Relaxed structures: amorphous W50B27Ta15Si8

A learned potential made each cell by melting and quenching, and DFT then relaxed it at 0 K.

A cell of the glass, with its volume free (27 B, 8 Si, 15 Ta and 50 W atoms), relaxed in r2SCAN:
100
Lattice="11.0485 0 0 0 11.0485 0 0 0 11.0485" pbc="T T T"
B 0.098 2.785 0.098
W 7.82 5.961 0.152
W 10.473 5.06 0.31
B 0.4 7.024 0.337
W 2.422 5.923 0.391
B 3.992 8.455 0.405
W 4.229 11.004 0.383
Ta 6.42 8.467 0.462
Ta 4.147 2.997 0.577
Ta 8.715 10.599 0.577
W 6.762 1.855 0.681
W 1.856 1.368 0.889
W 9.385 7.765 1.366
Ta 1.818 8.483 1.36
Si 6.358 10.682 1.623
W 9.825 2.075 1.748
W 0.085 10.534 1.726
Ta 1.233 3.765 1.954
Ta 6.268 4.619 1.955
W 4.934 6.86 2.093
B 7.505 6.792 2.335
B 7.71 2.913 2.48
W 0.505 6.362 2.642
Ta 9.053 4.881 2.699
Ta 4.449 9.215 2.726
W 4.479 0.966 2.838
Si 2.921 5.526 2.794
B 10.907 8.458 2.781
Si 2.354 10.561 2.757
B 5.98 2.579 2.855
W 7.266 8.949 3.136
B 9.509 9.55 3.063
W 7.442 0.952 3.455
W 3.777 3.276 3.555
W 1.527 1.632 3.69
B 10.731 3.04 3.698
B 4.724 5.329 3.792
B 8.913 2.745 3.898
B 5.713 10.689 4.128
W 10.142 0.752 4.182
W 9.38 7.414 4.3
B 10.536 5.505 4.46
Ta 6.594 6.37 4.47
W 0.462 9.648 4.538
Si 6.212 3.75 4.598
W 3.39 7.225 4.677
W 1.502 4.54 4.793
Si 0.725 7.164 5.148
W 3.509 10.513 5.066
W 8.598 9.819 5.219
W 8.654 4.522 5.353
W 5.855 9.037 5.566
B 1.015 0.583 5.723
W 5.456 1.442 5.675
W 4.138 4.656 5.881
W 8.177 1.725 5.992
W 2.874 2 5.961
W 11.013 2.691 6.03
B 5.202 7.008 6.33
W 10.614 5.449 6.759
Ta 7.712 7.048 6.919
Si 3.88 8.61 6.855
Ta 1.788 9.831 7.038
W 10.187 11.036 6.98
Ta 2.184 6.64 7.106
Ta 6.708 3.749 7.2
B 9.156 3.385 7.297
Ta 10.288 8.22 7.272
Si 1.829 4.003 7.402
W 7.486 10.228 7.479
B 6.349 1.321 7.727
B 10.123 1.88 7.867
W 1.435 1.35 8.119
W 4.838 5.667 8.129
W 4.269 0.044 8.21
W 4.17 2.768 8.25
W 5.767 8.294 8.461
B 1.075 8.416 8.646
W 8.655 5.117 8.733
B 0.27 10.13 8.656
W 10.708 3.556 8.947
W 8.259 1.697 8.977
B 2.831 5.634 9.213
B 6.824 6.364 9.162
B 9.031 10.43 9.196
W 0.608 6.221 9.257
W 3.123 7.914 9.353
W 8.303 8.231 9.505
B 3.185 1.442 9.922
B 3.961 4.483 9.871
Ta 6.53 10.754 9.854
B 5.092 1.593 10.007
W 6.202 3.918 9.97
B 4.625 9.396 9.981
W 2.07 10.295 9.993
W 10.679 0.848 10.062
W 1.943 3.509 10.097
W 10.699 8.865 10.318
W 4.944 6.283 10.647
Si 8.598 3.439 10.897

A cell of the glass, with its volume free (27 B, 8 Si, 15 Ta and 50 W atoms), relaxed in r2SCAN:
100
Lattice="11.0707 0 0 0 11.0707 0 0 0 11.0707" pbc="T T T"
W 6.649 1.278 0.013
W 9.394 9.711 0.058
W 4.239 10.724 0.479
W 0.161 3.017 0.567
W 2.168 7.323 0.568
W 3.969 5.328 0.676
B 2.53 3.489 0.822
W 7.666 7.647 0.758
W 5.001 7.947 0.858
B 7.33 3.182 1.012
Si 0.247 0.607 1.326
W 4.522 2.589 1.326
W 10.278 7.199 1.259
Ta 8.926 1.317 1.444
W 9.179 4.797 1.365
B 2.464 0.242 1.581
W 1.204 5.155 1.564
W 6.955 10.192 1.702
B 5.369 0.619 2.042
Si 0.151 9.418 2.219
Ta 6.217 4.889 2.288
W 2.841 9.17 2.434
B 3.126 4.243 2.462
W 1.899 2.374 2.584
B 8.197 3.249 2.571
B 4.912 10.052 2.677
B 10.707 5.608 2.998
W 10.493 3.307 3.088
W 3.527 6.393 3.078
W 6.596 1.899 3.202
Ta 8.873 8.948 3.245
Si 7.97 6.463 3.312
Si 1.644 0.095 3.4
Ta 5.882 8.02 3.357
B 8.193 0.21 3.53
W 0.883 7.396 3.543
W 3.972 0.897 3.813
B 8.83 1.91 3.777
W 10.42 0.243 3.919
W 4.242 3.659 4.262
W 1.476 4.792 4.29
B 4.157 9.568 4.314
Ta 6.326 10.443 4.646
W 7.72 3.906 4.661
W 5.725 5.935 5.01
W 1.919 9.476 5.03
Ta 9.895 5.807 5.08
W 1.371 1.928 5.237
B 8.774 10.166 5.199
Si 10.053 3.172 5.454
Si 3.324 5.785 5.693
W 10.277 8.555 5.7
B 3.534 2.188 5.906
Ta 7.514 8.018 5.869
W 8.326 1.163 5.956
Ta 5.789 1.947 6.044
B 2.566 3.638 5.977
W 4.604 8.309 6.214
B 6.328 4.369 6.327
B 7.761 5.516 6.266
W 3.77 11.03 6.286
W 1.258 7.05 6.382
W 10.694 11.025 6.673
W 0.54 4.375 7.038
B 2.684 9.007 7.017
B 8.634 9.917 7.007
B 0.977 9.206 7.068
W 6.235 10.356 7.358
Ta 4.318 4.088 7.47
W 10.028 2.282 7.696
W 9.42 6.465 7.678
Ta 2.099 1.705 7.879
W 6.333 6.164 7.869
Ta 7.442 3.49 7.992
Si 2.294 5.779 8.231
B 5.735 8.298 8.212
B 9.714 4.405 8.521
W 10.538 9.207 8.694
Ta 8.265 0.384 8.838
W 7.982 8.425 8.761
W 3.557 10.297 8.812
W 1.962 8.145 8.908
B 1.381 10.786 8.93
Ta 4.847 1.588 9.116
Si 0.513 3.204 9.291
W 4.212 6.686 9.509
W 10.745 0.82 9.793
W 2.913 3.887 9.784
Ta 0.131 5.723 9.943
B 6.286 7.495 9.889
Ta 8.128 5.672 9.991
B 9.6 7.551 10.104
W 6.206 9.818 10.059
W 8.928 3.04 10.221
W 5.857 3.983 10.245
B 0.225 8.021 10.456
B 3.454 8.8 10.53
W 2.275 1.402 10.747
B 6.011 6.097 11.036
W 1.396 9.88 11.019

A cell of the glass, with its volume free (27 B, 8 Si, 15 Ta and 50 W atoms), relaxed in r2SCAN:
100
Lattice="11.0774 0 0 0 11.0774 0 0 0 11.0774" pbc="T T T"
W 2.897 2.41 0.038
B 10.259 4.119 0.127
B 2.069 8.634 0.134
Ta 9.324 0.207 0.529
W 10.446 6.69 0.475
W 8.147 2.927 0.621
B 3.448 4.447 0.622
W 4.351 0.089 0.943
W 1.233 4.865 1.024
B 8.138 6.868 1.067
B 4.729 7.414 1.137
B 1.519 7.202 1.19
W 0.213 9.138 1.174
Ta 0.04 2.256 1.544
Ta 6.202 5.601 1.459
Ta 6.549 8.83 1.525
Ta 5.241 2.91 1.576
B 2.291 1.127 1.847
W 9.387 4.993 2.01
Ta 3.097 8.876 2.087
B 0.783 11.068 2.144
Si 9.257 8.468 2.305
W 3.344 6.05 2.37
W 6.687 0.597 2.451
B 8.765 1.714 2.559
W 2.853 3.265 2.797
B 5.136 9.991 2.943
W 9.805 10.924 3.201
Ta 7.462 3.624 3.263
Si 0.627 4.209 3.342
B 4.933 4.433 3.291
W 0.851 6.865 3.322
W 7.854 6.786 3.44
W 3.757 0.554 3.564
W 5.2 7.729 3.574
Si 7.65 9.594 3.879
W 1.203 1.366 3.975
W 1.071 9.5 4.046
B 2.852 7.554 4.303
W 5.373 2.554 4.53
Ta 9.972 2.639 4.523
W 10.038 5.435 4.751
W 7.713 1.158 4.859
Ta 3.397 5.285 4.947
B 3.247 2.343 4.957
W 6.021 5.474 5.019
Ta 9.741 8.291 5.055
Si 3.268 9.59 5.113
W 5.638 10.394 5.274
B 8.118 6.184 5.59
W 1.566 3.518 5.666
W 10.411 11.033 5.756
W 7.14 8.087 5.862
W 7.912 3.991 6.041
W 4.537 7.704 6.082
W 2.384 0.744 6.33
Ta 1.069 6.858 6.351
B 0.284 1.833 6.452
B 6.533 2.373 6.567
Si 1.13 9.483 6.647
Si 7.973 10.33 6.572
W 4.376 3.107 6.989
B 4.609 5.466 7.01
W 10.636 3.949 7.106
Ta 8.912 1.71 7.257
W 9.396 6.328 7.353
W 6.655 5.971 7.685
W 6.167 0.616 7.788
W 3.546 9.828 7.812
W 2.577 4.894 7.875
Ta 9.748 9.016 8.07
B 8.759 4.25 8.16
W 6.235 8.949 8.244
W 0.304 0.186 8.338
B 0.09 7.245 8.42
W 3.978 7.166 8.439
W 1.511 2.54 8.464
Si 3.64 1.249 8.659
W 6.91 3.289 8.687
B 1.748 6.717 8.662
B 8.028 7.408 8.852
W 1.53 8.801 9.105
W 0.225 5.217 9.369
B 9.807 7.013 9.424
B 4.848 10.76 9.391
Si 7.975 1.152 9.595
W 9.99 2.566 9.643
W 4.702 4.576 9.648
B 2.282 4.29 10.096
B 10.651 9.884 10.119
Ta 8.303 5.369 10.192
W 5.557 1.767 10.318
W 6.193 7.239 10.311
W 4.123 9.037 10.522
W 6.786 10.392 10.514
B 0.815 3.232 10.559
W 8.776 8.564 10.662
B 6.426 3.935 10.831
W 3.071 6.569 10.787
Ta 1.462 0.066 10.912

A cell of the glass, with its volume free (27 B, 8 Si, 15 Ta and 50 W atoms), relaxed in r2SCAN:
100
Lattice="11.0814 0 0 0 11.0814 0 0 0 11.0814" pbc="T T T"
Ta 10.949 0.475 0.099
Ta 6.914 2.852 0.258
W 2.915 7.41 0.4
B 10.421 5.242 0.548
W 4.95 5.2 0.649
W 9.035 8.721 0.562
Si 0.673 8.915 0.648
B 6.358 0.389 0.777
W 1.501 2.449 1.124
W 4.219 0.705 1.342
B 3.103 3.991 1.284
B 7.791 7.027 1.392
W 9.725 3.232 1.543
W 1.164 5.176 1.707
Si 3.615 9.38 1.834
W 5.575 7.413 1.919
Ta 8.483 0.746 1.972
W 5.013 3.032 2.297
Ta 9.954 6.618 2.297
B 10.754 1.219 2.396
W 7.618 5.003 2.396
W 6.286 9.933 2.435
B 7.398 2.716 2.577
Ta 10.415 9.711 2.61
W 1.658 0.164 2.689
B 5.494 5.217 2.857
Ta 1.584 7.752 2.96
B 9.8 4.485 3.416
Si 2.917 2.245 3.508
Ta 3.36 4.994 3.509
W 7.819 7.849 3.526
W 0.515 2.862 3.759
W 6.386 1.097 3.939
W 4.023 11.011 4.011
W 4.029 8.347 4.062
Si 8.289 10.302 4.2
W 0.541 5.528 4.292
Ta 8.899 2.522 4.408
W 6.405 3.805 4.461
W 10.552 0.186 4.729
W 5.773 6.468 4.69
W 10.093 8.195 4.922
Ta 8.699 5.701 5.101
W 1.513 9.559 5.081
W 6.157 9.516 5.21
B 1.031 7.408 5.268
W 4.481 2.5 5.549
W 2.023 0.993 5.588
B 4.333 4.815 5.688
Ta 2.051 3.719 5.897
W 2.956 6.669 5.903
B 5.154 0.31 5.995
B 8.152 3.721 6.244
B 10.917 6.383 6.16
B 9.167 0.935 6.255
B 4.875 7.943 6.318
Si 11.052 2.016 6.406
W 3.563 9.742 6.656
Ta 6.976 1.564 6.823
B 10.734 9.47 6.795
W 8.628 9.983 6.763
B 9.066 2.468 6.935
W 6.297 4.574 6.869
W 7.049 7.471 6.911
W 10.309 4.297 6.954
B 4.949 6.305 7.057
W 1.333 8.176 7.535
Si 1.099 10.804 7.637
W 9.755 7.432 7.665
W 3.857 1.14 7.774
W 6.005 9.963 7.795
W 3.644 4.461 7.879
Si 8.221 5.619 8.025
W 1.149 5.58 8.052
B 7.765 11.047 8.516
W 9.705 1.091 8.608
W 4.213 7.796 8.637
Si 5.63 3.037 8.706
Ta 1.532 2.204 8.901
W 8.183 3.324 8.902
B 10.009 5.418 8.909
B 4.182 10.216 8.974
W 6.041 5.745 9.223
W 10.346 9.459 9.247
B 2.159 7.191 9.434
W 5.826 0.794 9.624
Ta 7.447 8.121 9.555
B 4.488 4.453 9.816
Ta 2.153 9.676 9.773
W 10.725 3.65 10.143
B 3.697 0.282 10.172
W 11.079 6.947 10.23
Ta 2.3 4.897 10.365
W 3.813 2.59 10.533
W 8.093 10.886 10.628
B 9.092 1.994 10.681
B 5.276 7.281 10.672
B 2.241 0.763 10.942
W 8.421 5.573 10.863
W 5.244 9.487 10.892

A cell of the glass, with its volume free (27 B, 8 Si, 15 Ta and 50 W atoms), relaxed in r2SCAN:
100
Lattice="11.0777 0 0 0 11.0777 0 0 0 11.0777" pbc="T T T"
W 3.235 10.652 0.034
W 2.454 6.317 0.069
W 1.742 1.619 0.277
B 5.855 10.568 0.296
W 5.224 4.641 0.365
B 0.949 10.463 0.404
W 10.125 1.748 0.85
Ta 0.955 4.105 0.894
B 5.502 2.438 0.975
Ta 7.596 6.592 1.084
Ta 10.014 9.444 1.185
Ta 1.84 8.462 1.442
Ta 7.709 0.684 1.646
B 8.443 3.22 1.586
B 3.275 4.896 1.602
Ta 10.49 6.323 1.565
W 4.628 6.921 1.67
B 9.957 3.943 1.863
W 3.468 2.709 2.05
W 4.992 0.542 2.092
W 6.723 9.246 2.246
Si 4.178 9.259 2.166
B 6.257 5.341 2.46
B 10.046 0.333 2.654
Si 0.79 1.954 2.673
W 6.511 3.132 2.692
Ta 2.026 10.825 2.862
W 1.889 6.063 2.999
Si 8.751 7.861 2.973
W 8.445 5.124 3.208
Ta 9.261 2.339 3.608
Ta 4.426 4.855 3.65
W 0.194 4.148 3.713
W 0.15 8.362 3.693
B 3.617 0.9 3.821
B 10.567 6.282 3.884
W 6.312 7.013 4.003
W 8.811 10.265 4.114
Si 7.082 1.037 4.154
W 3.076 8.243 4.322
W 5.102 10.199 4.462
W 0.074 0.379 4.796
W 5.031 2.139 4.787
W 2.21 2.433 4.764
B 9.405 4.667 5.17
Si 2.436 4.953 5.203
B 1.326 9.459 5.161
B 7.824 5.467 5.329
W 9.046 7.366 5.411
Si 7.11 8.884 5.534
B 10.562 9.341 5.542
B 8.766 1.291 5.659
W 7.456 3.324 5.675
W 2.918 10.832 5.736
Si 4.278 6.549 5.83
W 0.323 5.797 5.923
W 10.492 2.899 6.183
W 4.514 4.057 6.44
B 1.22 1.469 6.507
W 6.96 0.058 6.644
W 6.546 6.278 6.91
W 4.984 8.759 6.908
W 9.395 10.565 7.006
W 2.364 7.938 7.092
W 4.669 1.129 7.218
W 2.049 3.565 7.27
W 10.722 7.786 7.345
W 0.844 10.287 7.366
W 9.052 5.212 7.496
B 0.057 4.416 7.574
B 10.965 1.256 7.678
W 8.61 2.062 7.948
Ta 7.933 8.479 8.019
B 3.904 2.793 8.333
Si 3.237 10.119 8.324
Ta 6.178 3.57 8.441
B 6.5 1.259 8.599
W 4.274 5.987 8.554
W 2.181 1.278 8.673
B 10.161 9.273 8.774
B 5.867 7.649 8.887
B 2.497 7.133 9.072
W 5.666 10.248 9.059
Ta 0.682 5.757 9.205
W 0.063 3.013 9.28
W 7.262 5.866 9.485
Ta 10.655 0.243 9.715
W 1.168 8.84 9.708
W 7.913 0.287 10.03
B 9.262 2.167 9.994
W 9.566 7.338 9.98
Ta 2.976 3.818 10.057
B 9.052 9.49 10.084
W 4.798 1.606 10.214
Ta 4.024 8.341 10.203
B 5.624 6.757 10.625
W 9.386 4.459 10.735
W 7.012 8.668 10.722
W 7.334 2.898 10.791
B 0.362 7.46 11.054

A cell of the glass, with its volume free (27 B, 8 Si, 15 Ta and 50 W atoms), relaxed in r2SCAN:
100
Lattice="11.0918 0 0 0 11.0918 0 0 0 11.0918" pbc="T T T"
B 1.423 4.784 0.24
W 0.032 6.558 0.169
Ta 3.207 6.55 0.239
B 6.361 10.104 0.326
B 10.441 1.949 0.392
B 2.55 0.2 0.695
W 8.74 10.811 0.704
W 0.394 10.919 0.65
W 1.438 2.454 0.926
W 8.309 6.217 0.953
B 0.609 8.72 0.984
W 6.425 1.099 1.105
Si 8.658 2.169 1.189
W 10.265 4.131 1.34
W 3.949 1.976 1.433
B 1.996 9.662 1.647
Ta 4.316 9.896 1.559
Ta 6.984 3.873 1.935
W 4.257 4.9 2.029
B 6.253 6.019 2.141
Ta 9.653 8.261 2.114
W 1.639 7.259 2.326
B 10.689 6.068 2.428
W 6.992 9.794 2.638
W 10.626 1.535 2.81
W 2.299 0.432 3.059
B 9.075 3.268 3.124
Ta 4.661 7.535 3.099
B 9.335 10.499 3.059
B 2.747 9.137 3.159
Si 5.204 0.619 3.294
Si 2.496 3.095 3.314
Si 7.357 7.466 3.338
W 0.431 9.639 3.37
W 7.955 1.284 3.541
W 8.796 5.429 3.567
Ta 5.225 3.063 3.725
W 0.308 4.338 3.92
B 7.585 3.522 4.158
W 2.99 5.535 4.262
Ta 6.112 5.527 4.603
W 10.92 6.955 4.571
Ta 4.186 9.961 4.775
Si 6.869 10.661 4.929
W 2.275 8.014 5.009
W 8.98 9.061 4.995
W 10.416 0.177 5.109
W 1.08 2.11 5.29
W 9.483 2.93 5.369
Ta 3.815 1.71 5.544
W 6.138 8.368 5.532
B 2.28 3.923 5.585
B 9.815 5.225 5.598
B 4.26 6.827 5.587
B 0.242 8.938 5.676
W 8.122 6.689 6.037
Ta 6.701 2.837 6.211
W 1.729 10.701 6.151
W 4.385 4.526 6.386
B 3.898 8.212 6.532
Si 5.619 0.19 6.782
Ta 8.221 0.348 6.904
W 0.412 4.696 6.929
B 6.786 5.099 6.861
W 10.387 7.237 7.247
B 2.329 1.361 7.281
B 8.626 2.354 7.456
Ta 10.451 9.995 7.533
W 5.557 6.89 7.614
Ta 10.945 1.784 7.689
W 8.953 4.43 7.686
Ta 1.731 8.506 7.72
W 2.469 3.467 7.839
W 7.808 8.812 7.952
W 4.27 9.637 8.134
W 4.563 1.845 8.303
B 7.095 2.158 8.466
W 5.976 4.208 8.715
Si 3.843 5.535 8.768
B 10.361 5.78 8.978
B 3.481 7.553 9.002
W 8.061 6.522 9.13
Ta 1.837 0.113 9.157
W 1.493 6.121 9.158
W 6.715 11.026 9.319
B 8.874 10.349 9.392
W 8.903 1.583 9.641
B 10.55 11.09 9.59
W -0.001 3.772 9.802
B 0.166 1.529 10.027
W 10.607 8.88 10.012
W 5.298 8.45 10.215
W 4.349 0.272 10.394
W 3.178 3.798 10.448
W 7.865 3.79 10.435
B 9.508 5.221 10.427
W 2.414 8.976 10.538
Si 5.452 2.808 10.683
W 7.941 8.567 10.767
W 5.88 5.893 10.915
